Relaxed surfaces of HfZr5N6 (P63/mcm)

Miller indices refer to the conventional cell with roughly a = 5.5 Å, c = 11.0 Å. A slab's termination, or an adsorbate's site, needn't be the most stable one. Unless it was free, the lattice is the bulk crystal's, which may come from another functional.

A (11-20) slab (8 Hf, 48 N and 40 Zr atoms), relaxed in r2SCAN:
96
Lattice="9.6244 0 0 0 10.7823 0 0 0 27.054" pbc="T T F"
Zr 0 2.696 7.747
Zr 3.208 2.696 7.745
Zr 6.417 2.696 7.745
N 4.812 1.27 8.426
N 4.812 4.122 8.426
N 1.582 1.264 8.45
N 8.043 1.264 8.45
N 1.582 4.127 8.45
N 8.043 4.127 8.45
Zr 3.206 0.089 9.426
Zr 6.418 0.089 9.426
Zr 3.206 5.302 9.426
Zr 6.418 5.302 9.426
Hf 0 0.094 9.455
Hf 0 5.297 9.455
Zr 1.609 2.696 10.347
Zr 4.812 2.696 10.339
Zr 8.016 2.696 10.347
N 1.582 6.625 10.253
N 4.812 6.627 10.288
N 8.042 6.625 10.253
N 1.582 9.548 10.253
N 4.812 9.547 10.288
N 8.042 9.548 10.253
Zr 0 8.087 11.103
Zr 3.201 8.087 11.097
Zr 6.424 8.087 11.097
N 0 1.262 11.204
N 3.23 1.26 11.23
N 6.395 1.26 11.23
N 0 4.129 11.204
N 3.23 4.131 11.23
N 6.395 4.131 11.23
Zr 1.605 5.422 12.164
Hf 4.812 5.425 12.155
Zr 8.019 5.422 12.164
Hf 4.812 10.749 12.155
Zr 1.605 10.752 12.164
Zr 8.019 10.752 12.164
N 3.231 6.686 13.022
N 6.393 6.686 13.022
N 3.231 9.488 13.022
N 6.393 9.488 13.022
Zr 0 2.696 13.106
Zr 3.202 2.696 13.113
Zr 6.422 2.696 13.113
N 0 6.683 13.067
N 0 9.49 13.067
Zr 1.61 8.087 13.941
Zr 4.812 8.087 13.948
Zr 8.015 8.087 13.941
N 1.581 1.295 14.032
N 4.812 1.292 13.987
N 8.043 1.295 14.032
N 1.581 4.096 14.032
N 4.812 4.099 13.987
N 8.043 4.096 14.032
Hf 0 0.033 14.899
Zr 3.207 0.031 14.89
Zr 6.417 0.031 14.89
Hf 0 5.358 14.899
Zr 3.207 5.361 14.89
Zr 6.417 5.361 14.89
N 1.583 6.652 15.824
N 4.812 6.653 15.85
N 8.042 6.652 15.824
N 1.583 9.522 15.824
N 4.812 9.52 15.85
N 8.042 9.522 15.824
Zr 1.611 2.696 15.957
Zr 4.812 2.696 15.951
Zr 8.013 2.696 15.957
Zr 0 8.087 16.715
Zr 3.203 8.087 16.707
Zr 6.421 8.087 16.707
N 0 1.235 16.766
N 3.23 1.234 16.801
N 6.394 1.234 16.801
N 0 4.156 16.766
N 3.23 4.157 16.801
N 6.394 4.157 16.801
Zr 1.606 5.48 17.628
Hf 4.812 5.485 17.599
Zr 8.018 5.48 17.628
Zr 1.606 10.693 17.628
Hf 4.812 10.688 17.599
Zr 8.018 10.693 17.628
N 0 6.661 18.628
N 3.231 6.655 18.604
N 6.394 6.655 18.604
N 0 9.513 18.628
N 3.231 9.518 18.604
N 6.394 9.518 18.604
Zr 1.604 8.087 19.309
Zr 4.812 8.087 19.307
Zr 8.02 8.087 19.309

A (21-30) slab (12 Hf, 72 N and 60 Zr atoms), relaxed in r2SCAN:
144
Lattice="10.7823 0 0 0 14.7015 0 0 0 27.7462" pbc="T T F"
Zr 2.696 0.865 7.754
N 1.194 2.326 8.231
N 4.197 2.326 8.231
Zr 2.696 12.345 8.344
N 1.281 14.035 8.743
N 4.11 14.035 8.743
Zr 0.019 4.079 8.849
Zr 5.372 4.079 8.849
Zr 2.696 9.173 8.936
N 1.271 10.889 9.288
N 4.12 10.889 9.288
N 6.635 5.769 9.433
N 9.538 5.769 9.433
Hf 0.086 1.017 9.47
Hf 5.305 1.017 9.47
Zr 2.696 6.083 9.541
Zr 2.696 2.83 9.914
N 6.607 2.76 9.922
N 9.566 2.76 9.922
Zr 8.087 7.283 9.873
N 1.28 7.757 9.934
N 4.111 7.757 9.934
Zr 0.078 12.622 10.016
Zr 5.314 12.622 10.016
Zr 8.087 4.441 10.538
N 1.28 4.58 10.533
N 4.111 4.58 10.533
Zr 0.063 9.505 10.511
Zr 5.328 9.505 10.511
N 6.641 14.335 10.52
N 9.533 14.335 10.52
Zr 2.696 14.373 10.607
Zr 8.087 1.366 11.103
Hf 0.03 6.35 11.056
Hf 5.362 6.35 11.056
N 1.271 1.4 11.157
N 4.12 1.4 11.157
Zr 2.696 11.222 11.187
N 6.614 11.257 11.159
N 9.559 11.257 11.159
N 6.674 8.008 11.645
N 9.499 8.008 11.645
Zr 8.087 12.951 11.651
Zr 0.007 3.179 11.795
Zr 5.385 3.179 11.795
Zr 2.696 8.079 11.83
N 1.258 12.941 11.771
N 4.133 12.941 11.771
Zr 8.087 9.8 12.159
N 1.244 9.825 12.342
N 4.147 9.825 12.342
Zr 5.426 0.009 12.405
Zr 10.747 0.009 12.405
Zr 2.696 4.892 12.403
N 6.647 4.892 12.357
N 9.527 4.892 12.357
Zr 8.087 6.604 12.902
N 6.677 1.743 12.992
N 9.497 1.743 12.992
Zr 2.696 1.759 13.011
N 1.271 6.664 12.972
N 4.12 6.664 12.972
Hf 5.416 11.534 12.984
Hf 10.758 11.534 12.984
Zr 5.435 8.379 13.543
Zr 10.739 8.379 13.543
N 6.682 13.267 13.537
N 9.491 13.267 13.537
Zr 8.087 3.463 13.555
Zr 2.696 13.322 13.592
N 1.299 3.496 13.652
N 4.092 3.496 13.652
N 6.69 10.156 14.094
N 9.483 10.156 14.094
Zr 8.087 0.329 14.154
N 1.291 0.384 14.209
N 4.1 0.384 14.209
Zr 0.044 5.273 14.203
Zr 5.348 5.273 14.203
Zr 2.696 10.188 14.192
Zr 8.087 11.892 14.736
Hf 0.024 2.118 14.762
Hf 5.367 2.118 14.762
Zr 2.696 7.047 14.844
N 6.663 6.988 14.774
N 9.511 6.988 14.774
N 1.286 11.908 14.755
N 4.105 11.908 14.755
Zr 8.087 8.759 15.343
Zr 0.035 13.643 15.342
Zr 5.356 13.643 15.342
N 6.635 3.827 15.404
N 9.538 3.827 15.404
N 1.255 8.759 15.389
N 4.136 8.759 15.389
Zr 2.696 3.851 15.587
Zr 8.087 5.573 15.916
N 6.649 0.71 15.975
N 9.524 0.71 15.975
Zr 5.398 10.472 15.952
Zr 10.776 10.472 15.952
Zr 2.696 0.701 16.095
N 1.283 5.644 16.101
N 4.108 5.644 16.101
N 1.223 2.394 16.587
N 4.168 2.394 16.587
Zr 8.087 2.43 16.56
Zr 2.696 12.286 16.643
N 6.663 12.251 16.589
N 9.511 12.251 16.589
Hf 5.421 7.301 16.69
Hf 10.753 7.301 16.69
Zr 8.087 13.98 17.14
Zr 5.454 4.146 17.235
Zr 10.719 4.146 17.235
N 6.671 9.072 17.213
N 9.502 9.072 17.213
Zr 2.696 9.21 17.208
N 1.249 14.018 17.226
N 4.142 14.018 17.226
Zr 5.469 1.029 17.731
Zr 10.705 1.029 17.731
N 6.671 5.894 17.812
N 9.502 5.894 17.812
Zr 8.087 10.821 17.832
N 1.216 10.892 17.824
N 4.175 10.892 17.824
Zr 2.696 6.368 17.873
Zr 8.087 7.568 18.205
N 1.244 7.883 18.313
N 4.147 7.883 18.313
Hf 5.477 12.635 18.276
Hf 10.697 12.635 18.276
N 6.662 2.763 18.458
N 9.511 2.763 18.458
Zr 8.087 4.479 18.81
Zr 5.41 9.572 18.898
Zr 10.764 9.572 18.898
N 6.672 14.318 19.004
N 9.501 14.318 19.004
Zr 8.087 1.307 19.402
N 6.586 11.325 19.516
N 9.588 11.325 19.516
Zr 8.087 12.786 19.992

A (11-21) slab (8 Hf, 48 N and 40 Zr atoms), relaxed in r2SCAN with the first 40 atoms held:
96
Lattice="9.6244 0 0 4.8122 11.1345 0 0 0 26.7458" pbc="T T F"
Zr 3.208 3.834 11.392
Zr 6.416 3.834 11.392
Hf 9.624 3.834 11.392
Zr 1.61 0.992 11.619
Zr 4.812 0.995 11.609
Zr 8.014 0.992 11.619
N 4.812 10.515 12.133
N 8.04 10.507 12.166
N 11.209 10.507 12.166
N 4.812 4.821 12.626
N 8.04 4.829 12.593
N 11.209 4.829 12.593
Zr 6.416 9.055 12.737
Hf 9.624 9.055 12.737
Zr 12.833 9.055 12.737
N 9.624 2.154 12.848
N 3.228 2.146 12.881
N 6.397 2.146 12.881
N 4.812 7.594 13.34
N 8.04 7.603 13.307
N 11.209 7.603 13.307
Zr 3.202 5.983 13.854
Zr 6.423 5.983 13.854
Zr 9.624 5.98 13.865
Zr 1.604 3.141 14.082
Hf 4.812 3.141 14.082
Zr 8.02 3.141 14.082
Zr 3.202 0.299 14.31
Zr 6.423 0.299 14.31
Zr 9.624 0.301 14.299
N 9.624 9.822 14.824
N 6.397 9.813 14.857
N 12.852 9.813 14.857
N 3.228 4.136 15.283
N 6.397 4.136 15.283
N 9.624 4.128 15.316
Hf 4.812 8.361 15.427
Zr 8.02 8.361 15.427
Zr 11.228 8.361 15.427
N 4.812 1.461 15.538
N 3.189 3.385 7.78
N 6.435 3.385 7.78
Hf 4.812 4.307 8.689
Zr 7.957 4.396 8.715
Zr 11.292 4.396 8.715
Zr 3.186 1.64 8.995
Zr 6.438 1.64 8.995
Zr 9.624 1.579 9.118
N 1.589 0.039 9.405
N 8.035 0.039 9.405
N 4.812 0.067 9.377
N 3.188 5.483 9.867
N 6.436 5.483 9.867
N 9.624 5.494 9.928
N 4.812 2.807 10.138
Hf 4.812 9.802 10.149
Zr 8.023 9.822 10.116
Zr 11.226 9.822 10.116
N 1.584 2.807 10.183
N 8.04 2.807 10.183
N 6.399 8.328 10.595
N 9.624 8.326 10.634
N 12.85 8.328 10.595
Zr 4.812 6.675 11.072
Zr 8.025 6.684 11.074
Zr 11.224 6.684 11.074
N 1.583 1.441 15.571
N 8.041 1.441 15.571
N 3.23 6.9 16.013
N 6.394 6.9 16.013
N 9.624 6.896 16.05
Zr 4.812 5.283 16.517
Zr 8.022 5.273 16.508
Zr 11.226 5.273 16.508
Zr 3.227 2.458 16.841
Zr 6.397 2.458 16.841
Hf 9.624 2.343 16.937
Zr 9.624 10.624 16.925
Zr 6.366 10.69 16.999
Zr 12.883 10.69 16.999
N 4.812 8.996 17.499
N 8.039 9.117 17.611
N 11.21 9.117 17.611
N 9.624 0.602 17.93
N 1.603 3.477 18.002
N 4.812 3.468 18.026
N 8.021 3.477 18.002
Zr 6.425 7.594 18.045
Hf 9.624 7.62 18.027
Zr 12.824 7.594 18.045
N 4.812 6.212 18.736
N 8.049 6.217 18.721
N 11.199 6.217 18.721
Zr 3.214 4.66 19.03
Zr 6.411 4.66 19.03
Zr 9.624 4.666 19.024

A (11-22) slab (10 Hf, 60 N and 50 Zr atoms), relaxed in r2SCAN:
120
Lattice="9.6244 0 0 0 12.1299 0 0 0 27.6627" pbc="T T F"
N 3.143 2.591 7.726
N 6.481 2.591 7.726
N 4.812 5.536 8.139
Zr 3.21 0.713 8.589
Zr 6.415 0.713 8.589
Hf 4.812 3.555 8.605
N 1.581 11.168 8.62
N 4.812 11.181 8.595
N 8.043 11.168 8.62
Zr 0 0.579 8.689
Zr 1.637 3.508 8.782
Zr 7.987 3.508 8.782
Hf 0 9.611 9.008
Zr 3.207 9.673 8.988
Zr 6.417 9.673 8.988
N 1.58 8.086 9.062
N 8.044 8.086 9.062
N 4.812 8.161 9.191
Zr 0 6.395 9.341
Zr 3.276 6.37 9.274
Zr 6.349 6.37 9.274
N 4.812 1.543 9.952
N 1.582 1.557 9.973
N 8.043 1.557 9.973
N 3.219 4.226 10.245
N 6.406 4.226 10.245
N 0 4.25 10.32
Zr 1.602 11.569 11.007
Zr 4.812 11.561 10.991
Zr 8.022 11.569 11.007
N 0 9.851 11.085
N 3.222 9.859 11.116
N 6.403 9.859 11.116
Hf 0 2.318 11.331
Zr 3.218 2.29 11.326
Zr 6.406 2.29 11.326
Zr 1.62 8.259 11.357
Hf 4.812 8.298 11.376
Zr 8.005 8.259 11.357
N 0 6.735 11.623
N 3.236 6.766 11.573
N 6.389 6.766 11.573
Zr 1.606 5.074 11.738
Zr 8.018 5.074 11.738
Zr 4.812 5.06 11.772
N 0 0.276 12.435
N 3.229 0.267 12.456
N 6.395 0.267 12.456
N 4.812 2.946 12.797
N 1.587 2.96 12.754
N 8.037 2.96 12.754
Zr 0 10.269 13.421
Zr 3.2 10.267 13.427
Zr 6.425 10.267 13.427
N 1.581 8.584 13.604
N 4.812 8.593 13.575
N 8.044 8.584 13.604
Zr 1.599 0.974 13.831
Hf 4.812 0.974 13.831
Zr 8.026 0.974 13.831
Hf 0 7.039 13.831
Zr 3.206 7.039 13.831
Zr 6.418 7.039 13.831
N 1.581 5.494 14.058
N 4.812 5.485 14.088
N 8.044 5.494 14.058
Zr 0 3.809 14.241
Zr 3.2 3.811 14.235
Zr 6.425 3.811 14.235
N 1.587 11.118 14.909
N 4.812 11.132 14.866
N 8.037 11.118 14.909
N 0 1.672 15.228
N 3.229 1.681 15.206
N 6.395 1.681 15.206
Zr 1.606 9.004 15.925
Zr 4.812 9.018 15.89
Zr 8.018 9.004 15.925
N 0 7.343 16.04
N 3.236 7.312 16.09
N 6.389 7.312 16.09
Zr 1.62 5.819 16.305
Hf 4.812 5.78 16.287
Zr 8.005 5.819 16.305
Hf 0 11.759 16.331
Zr 3.218 11.788 16.337
Zr 6.406 11.788 16.337
N 3.222 4.219 16.547
N 6.403 4.219 16.547
N 0 4.227 16.577
Zr 1.602 2.509 16.656
Zr 4.812 2.517 16.672
Zr 8.022 2.509 16.656
N 0 9.827 17.342
N 3.219 9.852 17.418
N 6.406 9.852 17.418
N 1.582 0.391 17.69
N 4.812 0.405 17.711
N 8.043 0.391 17.69
Zr 0 7.683 18.321
Zr 3.276 7.707 18.388
Zr 6.349 7.707 18.388
N 4.812 5.916 18.472
N 1.58 5.992 18.6
N 8.044 5.992 18.6
Zr 3.207 4.405 18.675
Zr 6.417 4.405 18.675
Hf 0 4.467 18.655
Zr 1.637 10.57 18.881
Zr 7.987 10.57 18.881
Zr 0 1.369 18.973
N 1.581 2.91 19.043
N 8.043 2.91 19.043
Zr 3.21 1.235 19.074
Zr 6.415 1.235 19.074
N 4.812 2.897 19.068
Hf 4.812 10.522 19.058
N 4.812 8.542 19.524
N 3.143 11.487 19.937
N 6.481 11.487 19.937
